Relaxed structures: Fm-3m Ag(110) on C2/m CoGe(110)

5 cells of Ag(110) on 2 of CoGe(110), with [1-1-2] along [001]; the film is strained by +2.0% and −3.1% in the plane and +0.8% along its normal. The learned potential PET-MAD placed the film on the substrate, for up to three pairs of terminations. DFT then relaxed up to 6 Å on each side of the interface, with the rest of the substrate held and the rest of the film rigid, and the same atoms of each slab alone.

The interface (40 Ag, 32 Co and 32 Ge atoms), relaxed in r2SCAN+rVV10:
104
Lattice="4.8611 0 0 -1.9212 11.9809 0 0 0 38.4" pbc="T T F"
Ge 2.025 0.864 6.872
Ge 1.065 6.854 6.872
Ge 2.731 4.572 7.744
Co 0.281 4.76 7.732
Ge 1.77 10.562 7.744
Co -0.68 10.751 7.732
Co 1.481 2.63 8.233
Co 0.521 8.621 8.233
Co 3.9 2.598 8.291
Co 2.939 8.588 8.291
Ge 0.249 0.649 8.97
Ge -0.712 6.639 8.97
Co 2.714 0.456 9.1
Co 1.753 6.446 9.1
Ge 0.253 3.847 9.835
Ge -0.707 9.837 9.835
Ge 2.668 2.448 10.263
Ge 1.707 8.439 10.263
Co 0.234 5.829 11.125
Co -0.727 11.819 11.125
Ge 2.664 5.693 11.208
Ge 1.704 11.683 11.208
Co 1.464 3.696 11.824
Co 3.894 3.706 11.842
Co 0.503 9.686 11.824
Co 2.934 9.697 11.842
Co 2.694 1.572 12.506
Ge 0.273 1.709 12.461
Co 1.733 7.562 12.506
Ge -0.687 7.699 12.461
Ge 0.273 5.03 13.329
Ge -0.687 11.021 13.329
Ge 2.667 3.515 13.821
Ge 1.706 9.506 13.821
Co 1.206 0.984 14.644
Co 0.246 6.974 14.644
Ge 3.627 0.847 14.689
Ge 2.667 6.837 14.689
Co 3.896 4.844 15.327
Co 1.474 4.853 15.336
Co 0.513 10.841 15.337
Co 2.941 10.838 15.331
Ge 0.275 2.854 15.909
Ge -0.688 8.845 15.94
Co 2.713 2.728 16
Co 1.739 8.725 16.019
Ge 1.226 0.094 16.91
Ge 0.232 6.113 16.875
Ge 2.668 4.645 17.36
Ge 1.721 10.675 17.354
Co 1.192 2.111 18.004
Ge 3.612 1.913 18.129
Ge 2.635 7.896 18.128
Co 0.204 8.085 18.07
Co 4.849 0.01 18.921
Co 1.433 5.923 18.858
Co 3.849 5.993 18.893
Co 0.532 11.95 18.942
Ge 0.164 3.984 19.185
Ge -0.752 9.964 19.269
Co 2.613 3.699 19.544
Co 1.715 9.725 19.487
Ge 1.378 1.55 20.27
Ge 0.723 7.593 20.321
Ag 3.8 1.24 21.277
Ag 2.391 5.768 21.302
Ag 3.367 8.472 21.448
Ag 0.342 10.896 21.506
Ag 0.494 3.683 21.67
Ag 1.361 1.25 22.938
Ag -0.273 6.095 22.869
Ag 1.053 8.513 22.89
Ag 2.727 10.864 22.895
Ag 2.964 3.616 22.965
Ag 3.8 1.26 24.35
Ag 2.103 6.061 24.299
Ag 0.511 3.692 24.437
Ag -1.317 8.473 24.352
Ag 0.293 10.861 24.375
Ag 1.366 1.27 25.804
Ag 2.931 3.67 25.836
Ag -0.368 6.078 25.788
Ag 1.156 8.458 25.787
Ag 2.731 10.856 25.815
Ag 3.792 1.272 27.246
Ag 0.491 3.668 27.246
Ag 2.051 6.064 27.246
Ag -1.25 8.461 27.246
Ag 0.31 10.857 27.246
Ag 1.361 1.276 28.682
Ag 2.921 3.672 28.682
Ag -0.379 6.069 28.682
Ag 1.181 8.465 28.682
Ag 2.741 10.861 28.682
Ag 3.79 1.273 30.184
Ag 0.489 3.67 30.184
Ag 2.049 6.066 30.184
Ag -1.252 8.462 30.184
Ag 0.309 10.858 30.184
Ag 1.358 1.274 31.529
Ag 2.918 3.671 31.529
Ag -0.383 6.067 31.529
Ag 1.177 8.463 31.529
Ag 2.738 10.859 31.529

The slab of C2/m CoGe(110) alone (32 Co and 32 Ge atoms), relaxed in r2SCAN+rVV10:
64
Lattice="4.8611 0 0 -1.9212 11.9809 0 0 0 26.88" pbc="T T F"
Ge 2.025 0.864 6.734
Ge 1.065 6.854 6.734
Ge 2.731 4.572 7.606
Co 0.281 4.76 7.594
Ge 1.77 10.562 7.606
Co -0.68 10.751 7.594
Co 1.481 2.63 8.095
Co 0.521 8.621 8.095
Co 3.9 2.598 8.153
Co 2.939 8.588 8.153
Ge 0.249 0.649 8.832
Ge -0.712 6.639 8.832
Co 2.714 0.456 8.962
Co 1.753 6.446 8.962
Ge 0.253 3.847 9.697
Ge -0.707 9.837 9.697
Ge 2.668 2.448 10.125
Ge 1.707 8.439 10.125
Co 0.234 5.829 10.987
Co -0.727 11.819 10.987
Ge 2.664 5.693 11.07
Ge 1.704 11.683 11.07
Co 1.464 3.696 11.686
Co 3.894 3.706 11.704
Co 0.503 9.686 11.686
Co 2.934 9.697 11.704
Ge 0.273 1.709 12.323
Ge -0.687 7.699 12.323
Co 2.694 1.572 12.368
Co 1.733 7.562 12.368
Ge 0.273 5.03 13.191
Ge -0.687 11.021 13.191
Ge 2.667 3.515 13.683
Ge 1.706 9.506 13.683
Co 1.206 0.984 14.506
Co 0.246 6.974 14.506
Ge 3.627 0.847 14.551
Ge 2.667 6.837 14.551
Co 1.472 4.844 15.196
Co 3.899 4.844 15.184
Co 0.511 10.834 15.196
Co 2.938 10.835 15.184
Ge 0.273 2.856 15.819
Ge -0.688 8.846 15.818
Co 2.703 2.724 15.904
Co 1.743 8.714 15.903
Ge 1.227 0.134 16.749
Ge 0.267 6.125 16.749
Ge 2.674 4.71 17.192
Ge 1.711 10.698 17.193
Ge 3.638 1.911 18.034
Co 1.162 2.09 17.968
Ge 2.679 7.903 18.038
Co 0.202 8.082 17.965
Co 3.881 5.952 18.723
Co 2.918 11.942 18.721
Co 1.427 5.936 18.785
Co 0.464 11.926 18.786
Co 2.662 3.804 19.287
Ge 0.216 3.976 19.286
Co 1.698 9.794 19.289
Ge -0.748 9.967 19.289
Ge 2.041 1.725 20.183
Ge 1.071 7.715 20.182

The strained slab of Fm-3m Ag(110) alone (40 Ag atoms), relaxed in r2SCAN+rVV10:
40
Lattice="4.8611 0 0 -1.9212 11.9809 0 0 0 23.04" pbc="T T F"
Ag 3.786 1.274 6.54
Ag 0.485 3.671 6.54
Ag 2.045 6.067 6.54
Ag -1.256 8.463 6.54
Ag 0.305 10.859 6.54
Ag 1.355 1.274 7.87
Ag 2.916 3.67 7.87
Ag -0.385 6.066 7.87
Ag 1.175 8.462 7.87
Ag 2.735 10.858 7.87
Ag 3.786 1.273 9.385
Ag 0.485 3.669 9.385
Ag 2.045 6.065 9.385
Ag -1.255 8.461 9.385
Ag 0.305 10.858 9.385
Ag 1.355 1.272 10.814
Ag 2.916 3.668 10.814
Ag -0.385 6.064 10.814
Ag 1.175 8.46 10.814
Ag 2.735 10.857 10.814
Ag 3.786 1.271 12.249
Ag 0.485 3.667 12.249
Ag 2.045 6.064 12.249
Ag -1.256 8.46 12.249
Ag 0.305 10.856 12.249
Ag 1.356 1.276 13.685
Ag 2.916 3.672 13.685
Ag -0.385 6.068 13.685
Ag 1.175 8.464 13.685
Ag 2.735 10.86 13.685
Ag 3.784 1.273 15.188
Ag 0.483 3.669 15.188
Ag 2.044 6.065 15.188
Ag -1.257 8.461 15.188
Ag 0.303 10.857 15.188
Ag 1.352 1.274 16.532
Ag 2.913 3.67 16.532
Ag -0.388 6.066 16.532
Ag 1.172 8.462 16.532
Ag 2.732 10.858 16.532

The interface (40 Ag, 32 Co and 32 Ge atoms), relaxed in r2SCAN+rVV10:
104
Lattice="4.8611 0 0 -1.9212 11.9809 0 0 0 38.4" pbc="T T F"
Ge 0.254 2.849 6.691
Ge -0.707 8.839 6.691
Ge 2.249 0.929 7.242
Ge 1.288 6.919 7.242
Co 0.322 4.777 8.087
Co -0.638 10.767 8.087
Ge 2.736 4.607 8.241
Ge 1.776 10.598 8.241
Co 1.503 2.612 8.711
Co 3.886 2.554 8.651
Co 2.925 8.544 8.651
Co 0.542 8.602 8.711
Ge 0.287 0.626 9.405
Ge -0.674 6.616 9.405
Co 2.728 0.485 9.527
Co 1.768 6.475 9.527
Ge 0.249 3.845 10.248
Ge -0.711 9.835 10.248
Ge 2.681 2.434 10.743
Ge 1.72 8.424 10.743
Ge 2.664 5.694 11.646
Co 0.236 5.82 11.562
Ge 1.703 11.684 11.646
Co -0.725 11.811 11.562
Co 1.47 3.7 12.265
Co 3.901 3.7 12.265
Co 0.509 9.691 12.265
Co 2.94 9.691 12.265
Ge 0.273 1.709 12.913
Ge -0.687 7.699 12.913
Co 2.694 1.572 12.958
Co 1.733 7.562 12.958
Ge 0.273 5.03 13.78
Ge -0.687 11.021 13.78
Ge 2.667 3.515 14.273
Ge 1.706 9.506 14.273
Ge 3.642 0.834 15.104
Co 1.219 0.987 15.075
Co 0.253 6.97 15.128
Ge 2.662 6.856 15.163
Co 1.446 4.831 15.793
Co 3.874 4.857 15.798
Co 0.517 10.828 15.779
Co 2.962 10.841 15.778
Ge 0.248 2.845 16.398
Co 2.693 2.689 16.464
Co 1.743 8.733 16.524
Ge -0.681 8.839 16.508
Ge 1.332 0.24 17.285
Ge 0.258 6.155 17.35
Ge 1.74 10.799 17.747
Ge 2.587 4.667 17.792
Co 1.248 2.222 18.558
Ge 3.716 1.964 18.658
Co 0.209 8.079 18.697
Ge 2.629 7.887 18.782
Co 0.101 0.041 19.208
Co 3.828 5.909 19.27
Co 2.493 0.092 19.352
Co 1.395 5.94 19.395
Co 1.835 9.866 19.785
Ge -0.647 10.051 19.757
Co 2.685 3.705 19.864
Ge 0.196 4.016 19.993
Ag 1.282 1.881 21.177
Ag -0.301 7.371 21.303
Ag 4.08 0.092 21.627
Ag 2.656 5.379 21.715
Ag 0.692 9.789 21.99
Ag 3.504 2.687 22.737
Ag 0.219 5.031 22.985
Ag 1.772 7.479 23.141
Ag 1.801 0.215 23.202
Ag 3.166 9.844 23.187
Ag 1.035 2.669 24.37
Ag 4.258 0.325 24.532
Ag 2.628 5.018 24.505
Ag -0.68 7.421 24.472
Ag 0.797 9.848 24.683
Ag 3.456 2.669 25.905
Ag 0.176 5.032 25.94
Ag 1.861 0.302 26.016
Ag 1.732 7.422 25.992
Ag 3.253 9.845 26.021
Ag 4.322 0.262 27.411
Ag 1.021 2.658 27.411
Ag 2.582 5.054 27.411
Ag -0.719 7.45 27.411
Ag 0.841 9.847 27.411
Ag 1.892 0.266 28.848
Ag 3.452 2.662 28.848
Ag 0.151 5.059 28.848
Ag 1.711 7.455 28.848
Ag 3.272 9.851 28.848
Ag 4.321 0.263 30.35
Ag 1.02 2.659 30.35
Ag 2.58 5.056 30.35
Ag -0.721 7.452 30.35
Ag 0.839 9.848 30.35
Ag 1.888 0.264 31.694
Ag 3.449 2.66 31.694
Ag 0.148 5.056 31.694
Ag 1.708 7.453 31.694
Ag 3.268 9.849 31.694

The slab of C2/m CoGe(110) alone (32 Co and 32 Ge atoms), relaxed in r2SCAN+rVV10:
64
Lattice="4.8611 0 0 -1.9212 11.9809 0 0 0 26.88" pbc="T T F"
Ge 0.254 2.849 6.834
Ge -0.707 8.839 6.834
Ge 2.249 0.929 7.385
Ge 1.288 6.919 7.385
Co 0.322 4.777 8.229
Co -0.638 10.767 8.229
Ge 2.736 4.607 8.384
Ge 1.776 10.598 8.384
Co 3.886 2.554 8.794
Co 2.925 8.544 8.794
Co 1.503 2.612 8.854
Co 0.542 8.602 8.854
Ge 0.287 0.626 9.548
Ge -0.674 6.616 9.548
Co 2.728 0.485 9.67
Co 1.768 6.475 9.67
Ge 0.249 3.845 10.391
Ge -0.711 9.835 10.391
Ge 2.681 2.434 10.886
Ge 1.72 8.424 10.886
Co 0.236 5.82 11.705
Co -0.725 11.811 11.705
Ge 2.664 5.694 11.789
Ge 1.703 11.684 11.789
Co 1.47 3.7 12.408
Co 3.901 3.7 12.408
Co 0.509 9.691 12.408
Co 2.94 9.691 12.408
Co 2.694 1.572 13.1
Ge 0.273 1.709 13.056
Co 1.733 7.562 13.1
Ge -0.687 7.699 13.056
Ge 0.273 5.03 13.923
Ge -0.687 11.021 13.923
Ge 2.667 3.515 14.416
Ge 1.706 9.506 14.416
Co 1.214 0.991 15.241
Co 0.254 6.981 15.241
Ge 3.631 0.855 15.275
Ge 2.671 6.845 15.275
Co 1.461 4.837 15.929
Co 3.904 4.857 15.919
Co 0.501 10.828 15.929
Co 2.944 10.847 15.919
Co 2.7 2.719 16.631
Ge 0.261 2.855 16.627
Co 1.74 8.71 16.631
Ge -0.699 8.845 16.628
Ge 1.258 0.228 17.455
Ge 0.297 6.219 17.455
Ge 2.683 4.751 17.898
Ge 1.723 10.741 17.898
Co 1.217 2.196 18.802
Co 0.256 8.187 18.802
Ge 3.664 1.974 18.972
Ge 2.703 7.964 18.973
Co 0.022 0.005 19.391
Co 2.431 0.033 19.423
Co -0.939 5.995 19.391
Co 1.47 6.022 19.423
Co 2.675 3.89 19.96
Co 1.715 9.881 19.96
Ge 0.265 4.088 20.064
Ge -0.695 10.079 20.064

The interface (40 Ag, 32 Co and 32 Ge atoms), relaxed in r2SCAN+rVV10:
104
Lattice="4.8611 0 0 -1.9212 11.9809 0 0 0 38.4" pbc="T T F"
Ge 2.681 3.322 7.001
Ge 1.72 9.312 7.001
Co 0.268 3.506 7.108
Co -0.693 9.496 7.108
Co 1.468 1.375 7.639
Co 0.507 7.365 7.639
Co 3.87 1.403 7.671
Co 2.909 7.394 7.671
Ge -0.715 5.422 8.084
Ge -1.675 11.413 8.084
Co 1.742 5.214 8.245
Co 0.781 11.204 8.245
Ge 0.258 2.641 9.168
Ge -0.703 8.632 9.168
Ge 2.636 1.198 9.604
Ge 1.676 7.188 9.604
Ge 2.675 4.554 10.424
Co 0.24 4.694 10.42
Ge 1.714 10.544 10.424
Co -0.721 10.684 10.42
Co 1.476 2.567 11.135
Co 3.894 2.557 11.143
Co 2.933 8.548 11.143
Co 0.515 8.558 11.135
Co 2.694 0.427 11.81
Ge 0.271 0.561 11.769
Co 1.733 6.417 11.81
Ge -0.69 6.552 11.769
Ge 0.273 3.885 12.633
Ge -0.687 9.876 12.633
Ge 2.667 2.37 13.125
Ge 1.706 8.361 13.125
Co 0.246 5.829 13.948
Co -0.715 11.819 13.948
Ge 2.667 5.692 13.993
Ge 1.706 11.682 13.993
Co 1.47 3.7 14.64
Co 3.901 3.7 14.64
Co 0.509 9.691 14.64
Co 2.94 9.691 14.64
Ge 0.266 1.702 15.238
Co 2.696 1.585 15.327
Co 1.741 7.584 15.334
Ge -0.686 7.688 15.259
Ge 0.28 4.962 16.188
Ge -0.665 10.956 16.185
Ge 1.705 9.596 16.645
Ge 2.596 3.55 16.658
Ge 3.591 0.751 17.435
Co 1.169 0.934 17.363
Ge 2.611 6.734 17.424
Co 0.217 6.91 17.394
Co 3.828 4.832 18.162
Co 2.944 10.856 18.213
Co 1.385 4.831 18.382
Co 0.488 10.815 18.364
Ge 0.177 2.798 18.539
Ge -0.703 8.784 18.561
Co 1.762 8.572 18.689
Co 2.645 2.567 18.778
Ge 1.396 0.62 19.647
Ge 0.005 6.405 19.669
Ge 2.841 4.361 20.22
Ge 1.95 10.301 20.23
Ag 3.558 1.32 21.143
Ag 3.374 8.229 21.154
Ag 0.308 3.616 21.319
Ag -0.267 10.787 21.434
Ag 1.657 6.158 21.568
Ag 1.065 1.277 22.733
Ag 2.687 3.651 22.807
Ag 0.855 8.511 22.771
Ag 2.263 10.945 22.817
Ag -0.741 6.079 22.89
Ag 3.473 1.308 24.226
Ag 0.235 3.679 24.241
Ag 3.276 8.505 24.2
Ag 1.71 6.122 24.339
Ag -0.094 10.898 24.284
Ag 1.033 1.31 25.693
Ag 2.629 3.691 25.693
Ag -0.711 6.102 25.732
Ag 0.843 8.513 25.691
Ag 2.38 10.896 25.703
Ag 3.462 1.31 27.143
Ag 0.161 3.706 27.143
Ag 1.721 6.103 27.143
Ag 3.281 8.499 27.143
Ag -0.02 10.895 27.143
Ag 1.031 1.314 28.58
Ag 2.591 3.711 28.58
Ag -0.71 6.107 28.58
Ag 0.851 8.503 28.58
Ag 2.411 10.899 28.58
Ag 3.46 1.312 30.082
Ag 0.159 3.708 30.082
Ag 1.719 6.104 30.082
Ag 3.279 8.5 30.082
Ag -0.022 10.896 30.082
Ag 1.028 1.313 31.427
Ag 2.588 3.709 31.427
Ag -0.713 6.105 31.427
Ag 0.847 8.501 31.427
Ag 2.407 10.897 31.427

The slab of C2/m CoGe(110) alone (32 Co and 32 Ge atoms), relaxed in r2SCAN+rVV10:
64
Lattice="4.8611 0 0 -1.9212 11.9809 0 0 0 26.88" pbc="T T F"
Ge 2.681 3.322 6.835
Ge 1.72 9.312 6.835
Co 0.268 3.506 6.942
Co -0.693 9.496 6.942
Co 1.468 1.375 7.473
Co 3.87 1.403 7.505
Co 0.507 7.365 7.473
Co 2.909 7.394 7.505
Ge -0.715 5.422 7.918
Ge -1.675 11.413 7.918
Co 1.742 5.214 8.079
Co 0.781 11.204 8.079
Ge 0.258 2.641 9.002
Ge -0.703 8.632 9.002
Ge 2.636 1.198 9.438
Ge 1.676 7.188 9.438
Ge 2.675 4.554 10.259
Co 0.24 4.694 10.254
Ge 1.714 10.544 10.259
Co -0.721 10.684 10.254
Co 1.476 2.567 10.969
Co 3.894 2.557 10.977
Co 2.933 8.548 10.977
Co 0.515 8.558 10.969
Co 2.694 0.427 11.644
Ge 0.271 0.561 11.603
Co 1.733 6.417 11.644
Ge -0.69 6.552 11.603
Ge 0.273 3.885 12.467
Ge -0.687 9.876 12.467
Ge 2.667 2.37 12.959
Ge 1.706 8.361 12.959
Ge 2.667 5.692 13.827
Co 0.246 5.829 13.782
Ge 1.706 11.682 13.827
Co -0.715 11.819 13.782
Co 1.47 3.7 14.474
Co 3.901 3.7 14.474
Co 0.509 9.691 14.474
Co 2.94 9.691 14.474
Ge 0.275 1.706 15.086
Ge -0.686 7.696 15.086
Co 2.702 1.59 15.174
Co 1.741 7.58 15.174
Ge 0.252 4.969 15.997
Ge -0.708 10.96 15.997
Ge 2.684 3.545 16.502
Ge 1.724 9.535 16.502
Co 1.162 0.916 17.228
Co 0.201 6.907 17.228
Ge 3.598 0.781 17.324
Ge 2.638 6.771 17.324
Co 1.415 4.776 18.031
Co 0.455 10.766 18.031
Co 3.889 4.852 18.092
Co 2.928 10.842 18.092
Ge 0.182 2.788 18.509
Ge -0.778 8.778 18.509
Co 2.6 2.636 18.677
Co 1.64 8.626 18.677
Ge 1.68 0.47 19.5
Ge 0.72 6.461 19.5
Ge 2.686 4.59 20.058
Ge 1.725 10.581 20.058
